Relaxed surfaces of Co3Ru (P-6m2)

Miller indices refer to the conventional cell with roughly a = 2.6 Å, c = 8.1 Å. A slab's termination, or an adsorbate's site, needn't be the most stable one. Unless it was free, the lattice is the bulk crystal's, which may come from another functional.

A (20-23) slab (30 Co and 10 Ru atoms, net moment 0.7 μB), relaxed in r2SCAN with the first 16 atoms held:
40
Lattice="2.5743 0 0 1.2872 17.457 0 0 0 24.3097" pbc="T T F"
Co 2.574 14.894 10.299
Co 1.287 16.988 10.363
Ru 1.287 10.317 10.814
Co 2.574 12.517 10.922
Co 2.574 5.739 11.329
Co 1.287 7.832 11.392
Ru 1.287 1.161 11.843
Co 2.574 3.361 11.951
Co 1.287 14.04 12.358
Co 2.574 16.133 12.422
Ru 2.574 9.463 12.873
Co 1.287 11.662 12.981
Co 1.287 4.885 13.388
Co 2.574 6.978 13.452
Ru 2.574 0.307 13.903
Co 1.287 2.507 14.011
Co 2.574 7.312 7.445
Co 1.287 9.381 7.429
Ru 1.287 2.926 7.655
Co 2.574 5.024 7.968
Co 1.287 0.328 8.368
Co 1.287 15.61 8.37
Ru 2.574 11.182 8.661
Co 1.287 13.328 8.945
Co 1.287 6.542 9.363
Co 2.574 8.67 9.372
Ru 2.574 2.004 9.69
Co 1.287 4.163 9.928
Co 2.574 13.231 14.36
Co 1.287 15.329 14.451
Ru 1.287 8.581 15.009
Co 2.574 10.815 14.984
Co 2.574 4.074 15.34
Co 1.287 6.153 15.498
Co 2.574 1.72 15.929
Ru 2.574 16.898 16.063
Co 1.287 12.386 16.297
Co 2.574 14.471 16.379
Co 1.287 10.059 16.961
Ru 2.574 7.743 17.057

A (20-23) slab (30 Co and 10 Ru atoms, net moment 0.1 μB), relaxed in r2SCAN with the first 16 atoms held:
40
Lattice="2.5743 0 0 1.2872 17.457 0 0 0 24.2655" pbc="T T F"
Ru 2.574 3.724 10.299
Co 1.287 5.924 10.407
Co 2.574 16.603 10.814
Co 2.574 1.239 10.877
Ru 1.287 12.025 11.329
Co 2.574 14.225 11.437
Co 2.574 7.447 11.843
Co 1.287 9.54 11.907
Ru 1.287 2.869 12.358
Co 2.574 5.069 12.466
Co 1.287 0.385 12.937
Co 1.287 15.749 12.873
Ru 2.574 11.171 13.388
Co 1.287 13.371 13.496
Co 1.287 6.593 13.903
Co 2.574 8.686 13.966
Ru 1.287 13.817 7.145
Co 2.574 15.908 7.552
Co 2.574 9.009 7.911
Co 1.287 11.194 7.85
Ru 1.287 4.633 8.201
Co 2.574 6.74 8.459
Co 1.287 2.05 8.915
Co 1.287 17.443 8.851
Ru 2.574 12.863 9.181
Co 1.287 15.029 9.409
Co 2.574 10.394 9.842
Co 1.287 8.283 9.87
Ru 2.574 1.999 14.497
Co 1.287 4.218 14.477
Co 2.574 14.95 14.844
Co 1.287 17.035 14.965
Ru 1.287 10.3 15.538
Co 2.574 12.504 15.486
Co 2.574 5.776 15.829
Co 1.287 7.87 15.896
Co 2.574 3.471 16.463
Ru 1.287 1.163 16.614
Co 1.287 14.149 16.689
Co 2.574 16.18 16.877

A (20-25) slab (36 Co and 12 Ru atoms, net moment 0.2 μB), relaxed in r2SCAN with the first 19 atoms held:
48
Lattice="2.5743 0 0 1.2872 19.6029 0 0 0 25.0084" pbc="T T F"
Ru 2.574 19.116 10.419
Co 2.574 16.565 10.463
Co 2.574 4.096 10.878
Co 2.574 1.641 10.987
Ru 1.287 8.68 11.336
Co 1.287 6.13 11.38
Co 2.574 13.264 11.795
Co 2.574 10.808 11.904
Co 1.287 15.297 12.297
Ru 1.287 17.848 12.253
Co 1.287 2.829 12.712
Co 1.287 0.373 12.821
Co 2.574 4.862 13.214
Ru 2.574 7.412 13.17
Co 1.287 11.996 13.629
Co 1.287 9.541 13.738
Co 2.574 14.029 14.131
Ru 2.574 16.58 14.087
Co 2.574 1.561 14.546
Co 2.574 6.338 7.414
Co 2.574 3.916 7.543
Ru 1.287 11.276 7.623
Co 1.287 8.547 7.748
Co 2.574 15.612 8.293
Co 2.574 13.266 8.368
Ru 2.574 0.822 8.532
Co 1.287 17.796 8.713
Co 1.287 5.223 9.091
Co 1.287 2.803 9.229
Ru 2.574 9.933 9.392
Co 2.574 7.377 9.555
Co 1.287 14.472 10.043
Co 1.287 12.002 10.095
Co 1.287 18.725 14.611
Co 1.287 3.61 15.028
Ru 1.287 6.093 15.081
Co 2.574 10.752 15.396
Co 2.574 8.28 15.511
Co 1.287 12.8 15.917
Ru 1.287 15.32 16.055
Co 1.287 0.343 16.254
Co 2.574 17.543 16.359
Co 2.574 2.394 16.758
Ru 2.574 4.828 16.959
Co 1.287 9.504 17.138
Co 1.287 7.119 17.304
Co 2.574 11.505 17.632
Ru 2.574 13.897 17.796

A (20-25) slab (36 Co and 12 Ru atoms, net moment 0.4 μB), relaxed in r2SCAN with the first 19 atoms held:
48
Lattice="2.5743 0 0 1.2872 19.6029 0 0 0 25.0742" pbc="T T F"
Co 2.574 6.712 10.529
Co 1.287 11.201 10.921
Ru 1.287 13.751 10.878
Co 2.574 18.335 11.336
Co 2.574 15.879 11.446
Co 2.574 0.765 11.838
Ru 2.574 3.316 11.795
Co 1.287 7.9 12.253
Co 1.287 5.444 12.362
Ru 2.574 12.484 12.712
Co 2.574 9.933 12.755
Co 1.287 17.067 13.17
Co 1.287 14.612 13.279
Ru 1.287 2.048 13.629
Co 2.574 19.1 13.672
Co 2.574 6.632 14.087
Co 2.574 4.176 14.196
Ru 1.287 11.216 14.546
Co 1.287 8.665 14.589
Ru 1.287 16.351 7.178
Co 1.287 13.57 7.397
Co 1.287 1.085 7.833
Co 2.574 18.346 7.909
Ru 2.574 5.964 8.086
Co 2.574 3.255 8.228
Co 1.287 7.977 8.79
Co 1.287 10.335 8.75
Ru 2.574 15.008 8.934
Co 2.574 12.425 9.098
Co 1.287 17.082 9.639
Co 1.287 19.544 9.586
Ru 1.287 4.621 9.875
Co 1.287 2.042 10.002
Co 2.574 9.145 10.497
Co 2.574 15.854 14.954
Co 2.574 13.377 15.052
Ru 2.574 0.739 15.532
Co 1.287 17.871 15.493
Co 1.287 5.45 15.872
Co 1.287 2.925 15.984
Co 2.574 7.458 16.312
Ru 2.574 9.919 16.455
Co 1.287 14.618 16.679
Co 1.287 12.207 16.805
Co 2.574 16.636 17.199
Ru 2.574 19.08 17.42
Co 2.574 4.189 17.495
Co 2.574 1.779 17.751

A (10-14) slab (42 Co and 14 Ru atoms), relaxed in r2SCAN with the first 20 atoms held:
56
Lattice="2.5743 0 0 0 24.0441 0 0 0 24.8003" pbc="T T F"
Co 0 2.099 10.656
Ru 0 8.11 10.656
Co 0 14.122 10.656
Ru 0 20.133 10.656
Co 1.287 3.964 11.61
Co 1.287 15.986 11.61
Co 1.287 10.052 11.695
Co 1.287 22.074 11.695
Co 1.287 0.446 12.151
Ru 1.287 6.457 12.151
Co 1.287 12.468 12.151
Ru 1.287 18.479 12.151
Co 0 2.31 13.105
Co 0 14.332 13.105
Co 0 8.398 13.191
Co 0 20.421 13.191
Ru 0 4.803 13.646
Co 0 10.814 13.646
Ru 0 16.825 13.646
Co 0 22.836 13.646
Co 0 2.674 7.389
Co 0 14.696 7.389
Ru 0 11.498 7.656
Ru 0 23.52 7.656
Co 0 5.089 7.805
Co 0 17.111 7.805
Co 1.287 7.189 8.683
Co 1.287 19.211 8.683
Co 1.287 1.214 8.803
Co 1.287 13.236 8.803
Ru 1.287 9.771 9.034
Ru 1.287 21.793 9.034
Co 1.287 3.612 9.18
Co 1.287 15.634 9.18
Co 0 5.593 10.115
Co 0 17.616 10.115
Co 0 11.613 10.217
Co 0 23.635 10.217
Co 1.287 0.696 14.583
Co 1.287 6.783 14.636
Co 1.287 12.718 14.583
Co 1.287 18.805 14.636
Co 1.287 9.218 15.048
Co 1.287 21.24 15.048
Ru 1.287 3.15 15.292
Ru 1.287 15.172 15.292
Co 0 5.258 16.081
Co 0 11.087 16.072
Co 0 17.28 16.081
Co 0 23.109 16.072
Co 0 7.642 16.49
Co 0 19.664 16.49
Ru 0 1.389 16.649
Ru 0 13.411 16.649
Co 1.287 9.511 17.338
Co 1.287 21.533 17.338

A (20-21) slab (30 Co and 10 Ru atoms, net moment 0.4 μB), relaxed in r2SCAN with the first 14 atoms held:
40
Lattice="2.5743 0 0 1.2872 16.2783 0 0 0 25.3781" pbc="T T F"
Co 1.287 15.668 10.991
Co 1.287 5.538 11.091
Ru 2.574 3.383 11.543
Co 1.287 9.417 11.627
Co 2.574 7.376 12.095
Co 1.287 13.525 12.195
Ru 2.574 11.369 12.647
Co 2.574 1.125 12.731
Co 2.574 15.362 13.199
Co 2.574 5.233 13.299
Ru 1.287 3.077 13.751
Co 2.574 9.112 13.835
Co 1.287 7.07 14.303
Co 2.574 13.219 14.403
Co 1.287 9.922 7.388
Co 2.574 7.923 7.915
Co 1.287 14.147 7.98
Ru 2.574 11.98 8.119
Co 2.574 1.646 8.506
Co 2.574 15.952 8.889
Co 2.574 5.83 8.977
Ru 1.287 3.686 9.244
Co 2.574 9.703 9.451
Co 1.287 7.657 9.969
Co 2.574 13.796 10.021
Ru 1.287 11.666 10.397
Co 1.287 1.441 10.572
Ru 1.287 11.05 14.924
Co 1.287 0.869 14.953
Co 1.287 15.093 15.316
Co 1.287 4.938 15.466
Ru 2.574 2.794 16.047
Co 1.287 8.836 16.022
Co 2.574 6.796 16.393
Co 1.287 12.91 16.561
Co 2.574 0.556 17.113
Ru 2.574 10.767 17.13
Co 2.574 14.807 17.301
Co 2.574 4.692 17.573
Ru 1.287 2.474 18.24

A (10-13) slab (36 Co and 12 Ru atoms), relaxed in r2SCAN with the first 16 atoms held:
48
Lattice="2.5743 0 0 0 20.9511 0 0 0 23.9635" pbc="T T F"
Co 0 0.903 10.642
Co 1.287 11.378 10.642
Co 0 3.358 10.748
Co 1.287 13.834 10.748
Co 1.287 5.34 11.426
Co 0 15.815 11.426
Ru 1.287 7.884 11.606
Ru 0 18.36 11.606
Co 0 9.955 12.358
Co 1.287 20.43 12.358
Co 1.287 1.935 12.464
Co 0 12.41 12.464
Co 0 3.916 13.142
Co 1.287 14.392 13.142
Ru 0 6.461 13.322
Ru 1.287 16.937 13.322
Co 0 3.487 7.411
Co 1.287 13.962 7.411
Co 0 5.916 7.494
Co 1.287 16.392 7.494
Co 1.287 8.1 8.03
Co 0 18.576 8.03
Ru 0 0.331 8.092
Ru 1.287 10.807 8.092
Co 1.287 2.23 8.991
Co 0 12.706 8.991
Co 1.287 4.655 9.07
Co 0 15.131 9.07
Co 0 6.765 9.712
Co 1.287 17.24 9.712
Ru 0 9.35 9.788
Ru 1.287 19.825 9.788
Co 1.287 8.56 14.017
Co 0 19.036 14.017
Co 0 0.549 14.116
Co 1.287 11.025 14.116
Co 1.287 2.544 14.821
Co 0 13.019 14.821
Ru 1.287 5.041 15.18
Ru 0 15.517 15.18
Co 0 7.229 15.665
Co 0 9.629 15.736
Co 1.287 17.704 15.665
Co 1.287 20.105 15.736
Co 0 1.109 16.413
Co 1.287 11.584 16.413
Ru 0 3.474 16.786
Ru 1.287 13.95 16.786
